Relaxed structures: amorphous Zr67Hf17Ba16 oxide

A learned potential made each cell by melting and quenching, and DFT then relaxed it at 0 K.

A cell of the glass, with its volume free (Ba6Hf6O66Zr24), relaxed in r2SCAN+rVV10:
102
Lattice="11.2985 0 0 0 11.2985 0 0 0 11.2985" pbc="T T T"
O 8.41 10.079 0.004
O 2.472 0.462 0.125
Zr 1.911 7.971 0.095
O 10.365 1.605 0.313
O 1.739 3.318 0.297
Zr 3.983 10.343 0.522
O 5.032 0.855 0.575
O 6.683 2.991 0.581
O 10.241 4.547 0.556
O 6.842 5.474 0.62
O 3.803 6.983 0.594
Zr 9.524 8.704 0.716
O 4.318 4.264 0.823
Zr 3.286 2.052 1.007
Zr 5.821 7.33 0.968
Zr 11.224 2.831 1.488
Hf 8.752 5.66 1.469
O 1.377 6.509 1.481
O 5.347 9.166 1.493
Ba 8 0.782 1.579
O 2.376 9.341 1.7
O 7.838 7.599 1.763
Zr 3.185 5.513 2.004
Hf 6.028 4.03 2.174
O 1.393 1.546 2.542
O 9.508 9.556 2.496
O 3.673 0.185 2.575
O 5.149 5.94 2.623
O 9.978 6.791 2.707
O 1.65 4.258 2.808
O 4.131 2.936 2.91
O 9.844 2.876 3.021
O 7.844 4.752 2.995
Zr 1.749 10.752 3.153
Zr 0.666 6.97 3.284
O 6.686 2.49 3.414
Zr 8.594 8.196 3.727
O 6.34 10.956 3.736
Hf 5.077 1.234 3.771
O 2.741 6.567 3.813
Ba 4.441 8.626 3.933
O 0.786 8.796 3.928
Zr 2.089 2.85 4.156
O 6.732 7.668 4.277
Zr 8.488 3.355 4.532
O 0.313 11.125 4.662
O 2.741 10.253 4.823
O 0.489 5.961 4.946
O 3.367 1.469 5.023
O 8.541 9.687 5.173
O 8.562 1.4 5.391
O 0.566 2.356 5.397
O 8.925 7.039 5.534
O 7.065 4.472 5.618
O 5.678 1.228 5.737
O 2.577 4.047 5.718
Zr 6.943 10.973 5.71
Zr 2.507 6.108 5.819
Zr 6.665 6.395 5.797
Zr 10.467 0.891 5.926
O 9.829 4.136 5.977
Zr 1.025 9.475 6.017
O 4.653 6.233 6.147
O 5.191 9.931 6.276
Hf 3.742 0.024 6.463
Hf 10.462 5.993 6.479
O 2.419 7.983 6.469
O 10.979 8.02 6.736
Ba 4.873 3.422 6.929
Zr 9.157 8.934 7.026
O 10.578 10.46 7.02
Zr 0.807 3.374 7.2
O 1.02 5.44 7.303
O 2.054 10.655 7.334
O 7.158 7.413 7.497
O 7.696 10.451 7.582
O 10.826 1.811 7.716
O 4.339 0.862 8.13
O 2.41 2.927 8.214
Ba 4.334 8.086 8.396
O 9.813 6.018 8.472
O 6.204 2.798 9.012
O 8.946 8.708 9.045
O 0.25 3.926 9.332
O 4.209 5.119 9.302
Zr 7.966 6.811 9.301
Ba 8.876 2.688 9.374
O 7.355 4.975 9.359
Zr 7.323 10.04 9.61
Ba 0.795 11.269 9.585
Hf 5.349 1.149 9.806
Zr 2.507 4.097 9.829
O 7.368 0.691 9.931
O 5.328 10.314 9.978
Zr 10.974 5.621 10.131
O 1.57 6.206 10.154
O 6.523 7.854 10.342
O 2.931 9.249 10.303
O 3.981 2.649 10.356
Zr 5.741 4.209 10.38
O 9.314 6.773 11.018
O 0.072 8.796 11.212

A cell of the glass, with its volume free (Ba5Hf6O65Zr24), relaxed in r2SCAN+rVV10:
100
Lattice="11.0486 0 0 0 11.0486 0 0 0 11.0486" pbc="T T T"
Hf 5.714 1.358 0.028
O 1.259 3.892 0.003
O 6.764 3.134 0.128
O 1.664 6.735 0.08
O 5.214 8.322 0.386
Zr 3.344 9.506 0.721
Zr 3.318 3.811 0.784
O 7.032 5.9 0.908
O 10.383 7.391 0.93
Zr 10.076 3.679 1.049
O 7.049 0.141 1.057
O 4.789 5.118 1.295
O 8.133 8.481 1.303
O 0.702 9.409 1.294
O 2.548 0.105 1.621
O 9.683 10.851 1.578
O 5.01 2.338 1.835
Hf 6.534 4.098 1.774
O 2.441 2.436 1.92
Zr 1.336 6.611 2.037
Zr 6.415 9.369 2.058
O 2.92 8.083 2.232
Zr 0.602 0.333 2.274
O 8.463 3.738 2.344
Zr 9.89 8.865 2.349
O 10.82 2.243 2.383
O 11.014 4.932 2.444
O 2.492 5 2.421
O 4.627 10.263 2.486
Hf 3.677 1.303 3.16
Zr 1.288 3.487 3.294
O 5.624 7.773 3.279
O 0.208 7.561 3.39
Ba 8.365 1.207 3.623
O 7.327 9.988 3.692
O 1.476 1.279 3.937
O 6.13 4.266 3.922
O 10.865 10.297 3.903
Zr 3.7 8.829 3.995
O 9.013 8.134 4.177
Zr 5.334 6.131 4.426
O 3.164 3.104 4.455
Ba 9.286 5.279 4.478
O 3.25 10.861 4.56
O 5.278 1.376 4.655
O 3.652 6.961 4.927
O 0.603 3.922 5.12
O 1.84 8.917 5.079
Zr 10.821 8.369 5.261
Zr 7.358 8.829 5.437
O 5.199 9.396 5.442
O 6.896 6.757 5.499
Zr 1.374 10.969 5.557
Zr 5.745 3.084 5.696
O 7.618 2.3 5.882
O 0.196 6.611 6.1
Zr 4.508 0.108 6.249
Hf 2.126 3.226 6.239
O 8.109 10.477 6.445
O 5.211 5.02 6.497
O 9.221 8.132 6.714
O 1.195 1.602 6.761
O 0.057 9.9 6.801
O 3.973 2.315 6.86
O 2.826 10.585 7.109
Ba 2.814 7.864 7.284
O 6.622 8.42 7.44
O 8.358 5.617 7.521
Zr 7.4 0.998 7.604
Zr 6.515 6.414 7.645
O 6.165 2.751 7.793
Zr 10.216 6.451 7.812
O 2.574 4.355 7.879
O 5.705 10.86 7.85
Zr 9.425 9.709 8.064
O 9.246 0.762 8.393
O 10.931 4.686 8.469
Zr 4.5 3.726 8.566
O 0.959 7.105 8.786
O 4.733 7.47 8.929
Ba 8.468 3.552 9.053
Ba 1.668 0.752 9.207
O 5.972 5.027 9.163
Zr 5.926 9.187 9.286
O 9.705 7.806 9.37
O 7.857 9.793 9.517
Zr 1.511 5.23 9.561
O 7.156 1.197 9.698
O 7.028 7.25 9.72
O 10.547 10.191 9.886
O 3.591 5.11 10.094
O 2.236 9.351 10.088
O 4.078 2.49 10.171
Hf 0.46 8.406 10.458
O 4.717 10.655 10.498
Zr 8.829 0.272 10.709
Hf 5.315 6.343 10.686
O 9.428 5.118 10.831
O 9.721 2.069 10.891
Zr 8.554 6.924 11.025

A cell of the glass, with its volume free (Ba6Hf6O64Zr23), relaxed in r2SCAN+rVV10:
99
Lattice="11.0309 0 0 0 11.0309 0 0 0 11.0309" pbc="T T T"
Ba 5.664 10.838 0.118
O 8.349 2.544 0.346
Hf 10.122 8.237 0.397
O 3.759 9.022 0.522
Ba 1.737 10.696 0.703
O 6.129 3.76 0.847
O 9.867 10.147 1.038
O 4.39 6.659 1.135
O 10.824 1.629 1.206
Zr 2.124 6.788 1.323
O 0.878 8.284 1.42
O 7.825 0.454 1.63
Ba 3.713 3.404 1.663
O 1.115 5.209 2.008
O 8.959 7.933 2.001
O 6.419 8.987 2.115
Zr 7.175 2.433 2.153
Ba 7.082 6.12 2.168
O 5.464 1.461 2.374
Zr 4.489 8.476 2.375
Zr 8.277 9.744 2.681
Hf 10.522 1.556 3.14
O 3.739 10.215 3.053
O 9.128 4.876 3.246
O 2.748 7.472 3.175
O 8.668 2.334 3.576
O 1.219 0.79 3.724
O 6.519 3.78 3.705
O 4.036 4.914 3.812
Zr 10.994 5.246 3.77
O 9.7 10.808 3.894
Zr 4.856 0.544 4.115
O 0.335 3.166 4.059
O 5.23 7.525 4.147
O 3.554 2.254 4.171
O 6.866 10.689 4.246
Ba 1.22 9.355 4.384
O 10.676 7.183 4.47
Zr 8.169 3.896 4.933
Zr 3.357 6.522 4.924
O 8.273 8.796 4.896
Zr 4.84 3.7 5.179
O 1.571 5.409 5.226
Zr 1.853 2 5.316
Zr 6.171 8.865 5.293
O 7.596 6.159 5.398
O 5.609 1.76 5.622
O 4.754 10.2 5.688
O 9.874 4.957 5.772
Zr 8.749 10.828 5.784
Zr 9.319 7.262 5.918
O 3.162 8.203 5.941
O 2.372 0.268 6.084
O 8.404 2.045 6.212
O 6.585 3.956 6.389
O 4.528 5.502 6.392
O 10.463 0.617 6.646
O 3.348 3.177 6.726
O 0.616 2.886 6.827
Zr 0.563 4.904 6.96
O 6.032 8.129 7.114
O 9.489 9.361 7.137
O 7.202 10.732 7.144
Zr 6.477 5.976 7.174
Zr 3.347 9.847 7.203
O 1.261 9.054 7.305
Zr 6.359 1.659 7.463
O 10.712 6.749 7.624
O 8.157 7.171 7.712
Zr 9.787 2.329 7.75
O 2.12 5.803 7.921
O 4.753 0.419 8.217
Hf 3.71 4.569 8.249
Hf 0.176 10.454 8.162
O 10.228 4.219 8.548
O 7.535 4.979 8.548
Zr 7.541 9.056 8.57
O 2.002 0.226 8.721
O 7.89 2.278 8.782
O 5.223 2.987 8.835
O 3.236 8.51 8.827
Zr 1.312 7.54 8.856
O 5.039 5.911 9.012
Hf 3.363 1.665 9.093
Zr 9.186 6.123 9.179
O 10.413 1.133 9.309
O 2.557 3.511 9.499
O 6.014 8.63 9.791
O 0.227 9.203 9.785
O 7.989 10.629 9.82
O 8.694 7.972 10.001
Zr 7.171 3.743 10.126
Hf 4.399 7.528 10.184
O 10.936 6.584 10.344
O 2.489 6.628 10.377
O 8.502 5.143 10.862
Zr 9.163 0.696 10.984
O 3.56 1.307 10.96
Ba 0.045 3.884 10.988

A cell of the glass, with its volume free (Ba6Hf6O66Zr24), relaxed in r2SCAN+rVV10:
102
Lattice="11.2744 0 0 0 11.2744 0 0 0 11.2744" pbc="T T T"
O 8.767 1.019 0.218
O 6.242 5.614 0.257
O 8.928 3.751 0.395
Zr 3.534 6.259 0.363
O 4.799 0.739 0.459
O 1.673 5.469 0.516
Zr 1.368 8.9 0.64
Zr 2.94 0.537 0.674
O 9.693 6.159 0.74
O 4.848 8.083 1.253
O 7.492 7.746 1.489
O 2.354 2.292 1.6
Zr 9.646 7.978 1.661
O 8.835 9.908 1.658
O 2.366 7.513 1.791
O 6.946 0.412 1.878
O 0.325 4.056 1.869
O 2.385 10.272 1.926
Ba 5.334 3.231 2.037
Zr 6.702 9.605 1.967
O 11.176 0.364 2.163
Hf 9.626 4.762 2.173
O 3.739 5.266 2.217
Hf 9.047 0.597 2.403
O 0.107 8.839 2.378
Zr 1.825 5.251 2.836
Zr 0.678 2.174 2.936
O 9.857 2.511 2.853
O 7.791 4.408 2.973
Zr 3.588 8.768 2.968
O 5.007 10.179 3.048
O 9.645 6.682 3.236
Hf 0.385 10.325 3.737
O 7.782 1.469 3.888
O 4.908 1.752 3.957
O 7.284 9.666 3.998
O 1.789 3.63 4.058
O 9.705 10.936 4.121
Zr 6.072 0.283 4.331
Ba 6.578 6.468 4.26
O 2.119 9.24 4.342
O 1.144 0.861 4.402
O 1.166 6.424 4.356
O 4 7.407 4.444
Zr 8.505 3.199 4.517
O 10.176 4.556 4.458
Zr 10.344 6.545 5.194
O 10.768 8.962 5.2
Zr 8.643 9.746 5.487
O 7.046 4.05 5.624
Zr 2.338 7.66 5.643
O 8.593 7.654 5.603
Ba 3.233 1.606 5.832
O 4.922 10.897 5.877
O 7.45 0.33 6.21
O 9.197 2.725 6.496
O 0.524 7.058 6.731
Ba 0.496 3.756 6.768
O 9.367 5.578 6.846
O 2.029 9.261 6.953
O 6.399 6.228 7.075
O 7.253 9.202 7.14
O 9.811 10.642 7.058
Hf 11.238 9.1 7.211
Zr 7.898 4.29 7.441
O 3.348 7.152 7.461
Zr 8.767 1.062 7.641
O 1.401 1.545 7.639
Zr 5.876 10.739 7.612
Zr 8.039 7.376 7.748
O 3.638 4.1 7.862
O 4.932 1.303 8.145
Zr 4.723 5.805 8.124
O 9.872 8.11 8.248
O 6.078 4.214 8.742
O 4.571 9.686 8.729
Zr 2.848 8.85 8.809
O 0.678 9.936 8.907
O 7.356 0.326 9.017
O 8.519 2.912 8.989
O 10.308 0.968 9.05
O 8.252 5.587 9.121
Zr 1.103 0.654 9.289
Zr 4.498 2.829 9.274
O 7.502 8.022 9.585
O 0.241 3.76 9.792
Ba 10.963 6.284 9.785
O 4.704 6.882 9.871
O 2.775 1.87 10.138
Ba 9.231 9.925 10.053
O 2.237 7.692 10.404
Zr 9.971 2.408 10.499
Zr 7.365 4.377 10.49
O 2.323 10.43 10.573
O 6.194 2.631 10.737
O 3.632 4.301 10.72
Hf 6.292 7.636 11.049
Hf 6.734 0.648 11.074
O 0.474 1.59 11.134
Zr 1.717 3.492 11.189
O 10.83 8.418 11.244
O 6.551 9.868 11.193

A cell of the glass, with its volume free (Ba5Hf6O65Zr24), relaxed in r2SCAN+rVV10:
100
Lattice="11.0969 0 0 0 11.0969 0 0 0 11.0969" pbc="T T T"
Zr 3.111 10.523 0.126
O 5.092 6.217 0.298
O 4.85 9.004 0.29
O 7.524 0.797 0.444
O 3.599 4.262 0.41
O 1.243 2.904 0.507
O 7.436 4.567 0.466
O 1.444 6.289 0.529
O 7.544 7.149 0.715
Zr 8.509 2.45 1.246
Zr 0.303 4.599 1.226
O 3.5 0.886 1.354
Zr 5.43 4.069 1.501
O 2.225 9.23 1.534
Zr 0.411 8.142 1.646
O 10.214 6.554 1.682
Zr 5.587 7.747 1.749
Hf 8.335 5.83 1.958
O 9.574 4.1 2.098
O 10.254 9.547 2.18
Hf 2.4 2.35 2.295
O 6.93 2.98 2.401
O 0.854 1.142 2.512
O 6.95 9.018 2.587
Ba 6.118 0.551 2.662
O 9.056 1.251 2.723
O 6.138 5.714 2.688
O 1.358 4.085 2.817
O 3.955 7.566 2.844
O 4.277 3.255 3.028
Zr 10.6 0.111 3.423
Hf 2.768 9.162 3.527
O 1.122 7.716 3.619
O 4.318 10.317 3.741
O 8.167 6.639 3.841
Ba 2.667 5.675 4.197
O 2.684 1.855 4.346
Zr 7.891 8.721 4.446
O 1.206 10.213 4.389
Ba 9.566 3.72 4.762
Zr 6.286 5.98 4.79
O 9.711 9.653 4.853
O 5.902 7.898 5.007
O 6.894 10.427 5.039
O 10.579 1.251 5.214
Zr 4.395 2.705 5.317
Zr 0.233 8.52 5.332
O 4.82 4.758 5.36
O 3.237 8.567 5.503
Hf 5.037 9.83 5.531
O 10.301 6.856 5.747
Zr 1.346 1.688 5.825
O 0.79 3.707 5.757
O 6.36 2.592 5.88
O 4.413 0.623 6.131
O 7.491 5.358 6.269
O 8.026 8.29 6.469
O 2.326 6.222 6.72
O 3.026 2.969 6.817
Ba 8.635 0.259 6.954
O 8.881 3.189 7.118
Zr 8.951 6.776 7.232
O 0.991 8.859 7.163
O 1.766 0.452 7.327
Zr 1.469 4.54 7.431
Zr 6.872 3.654 7.493
Zr 2.901 8.005 7.539
O 4.621 9.544 7.531
Hf 3.633 0.456 8.04
O 10.774 5.423 8.048
O 5.176 2 8.388
O 0.363 2.905 8.494
O 9.919 7.958 8.659
O 8.216 5.299 8.76
O 10.45 0.072 8.954
Zr 9.579 3.659 9.003
O 5.58 4.615 8.97
O 4.26 7.337 9.022
O 7.064 10.501 9.041
O 7.687 2.543 9.115
Zr 0.568 9.664 9.075
O 2.682 9.742 9.094
O 2.688 4.696 9.157
O 1.741 7.211 9.192
O 7.003 7.778 9.336
Zr 5.497 9.068 9.34
O 2.745 1.664 9.558
Zr 4.059 3.224 9.695
Zr 11.023 6.66 9.761
Hf 6.458 1.153 9.882
O 4.713 11.036 9.891
Zr 0.627 1.642 10.089
Zr 6.77 5.935 10.086
O 10.333 4.943 10.549
Zr 3.188 6.149 10.454
O 9.855 2.363 10.681
O 11.071 8.536 10.773
O 1.165 10.915 10.766
O 5.448 2.562 11.087
Ba 8.607 9.505 11.058

A cell of the glass, with its volume free (Ba6Hf6O64Zr23), relaxed in r2SCAN+rVV10:
99
Lattice="11.2366 0 0 0 11.2366 0 0 0 11.2366" pbc="T T T"
O 9.798 6.158 0.129
Zr 2.321 10.257 0.105
O 2.448 8.019 0.215
O 6.747 8.709 0.28
O 4.402 10.508 0.405
Zr 10.187 9.995 0.518
O 10.581 2.654 0.709
O 3.781 5.826 0.826
O 5.612 3.464 0.877
Ba 1.694 4.006 1.134
Zr 7.631 0.947 1.339
Hf 5.737 5.383 1.405
Zr 4.226 1.657 1.457
O 0.758 9.964 1.487
O 2.556 0.418 1.678
O 0.621 6.769 1.665
O 7.605 6.64 1.772
O 9.584 8.636 1.936
Zr 2.635 7.265 2.143
O 9.685 0.23 2.198
Zr 9.876 6.428 2.242
O 8.209 2.483 2.417
Zr 6.533 8.481 2.415
O 7.374 10.413 2.358
O 4.888 7.197 2.517
O 5.886 1.182 2.56
Zr 10.19 2.396 2.738
O 3.43 2.889 2.657
O 10.441 4.503 2.864
O 5.963 4.93 3.334
Zr 1.359 10.927 3.261
O 5.128 9.679 3.421
O 0.672 1.568 3.511
O 2.649 5.792 3.535
O 2.407 8.732 3.512
Hf 9.135 9.92 3.568
O 7.689 8.529 4.049
O 10.043 6.661 4.203
Zr 6.185 11.202 4.194
Zr 4.486 5.865 4.323
O 10.962 10.115 4.359
O 2.812 11.124 4.623
O 8.122 0.014 4.783
O 9.811 2.859 4.806
Ba 7.078 3.255 4.835
Ba 2.727 2.494 5.049
Zr 3.802 9.328 5.033
Zr 10.233 4.833 5.087
O 5.334 1.506 5.363
O 4.771 7.49 5.378
Ba 0.633 7.862 5.639
O 4.547 4.428 5.711
O 5.421 10.296 6.005
O 8.585 5.006 6.234
O 0.528 5.132 6.294
Ba 10.01 0.702 6.391
O 9.583 8.18 6.651
Ba 7.076 8.257 6.669
O 2.725 9.042 6.69
Zr 5.351 0.805 7.264
O 7.242 1.466 7.516
O 3.161 0.671 7.579
O 2.48 3.564 7.62
O 0.23 10.045 7.576
Zr 4.305 4.566 7.713
O 6.352 4.588 8.051
O 2.957 6.098 8.099
Zr 8.307 5.006 8.221
Zr 2.128 10.232 8.153
Hf 1.057 5.033 8.325
O 8.584 10.14 8.312
Hf 10.088 8.796 8.385
O 4.784 2.501 8.499
O 10.299 4.515 8.617
O 0.167 7.109 8.679
O 8.203 6.89 8.83
O 6.002 10.723 8.842
O 9.814 1.359 8.927
Hf 7.921 0.54 9.2
Zr 2.72 2.1 9.181
O 3.323 9.376 9.523
O 1.008 3.22 9.605
O 8.171 3.445 9.697
O 5.236 7.547 9.692
O 4.378 4.728 9.789
O 1.848 0.37 9.865
Zr 10.212 2.939 9.99
Zr 6.079 3.442 10.122
Zr 3.545 6.561 10.092
Hf 5.277 9.488 10.208
O 1.526 5.721 10.301
O 0.488 9.382 10.299
O 9.524 8.481 10.47
Zr 0.304 7.285 10.746
O 6.663 1.448 10.756
O 3.508 2.369 10.943
O 6.782 5.399 10.855
Zr 7.938 7.107 10.865
O 8.747 11.228 11.04
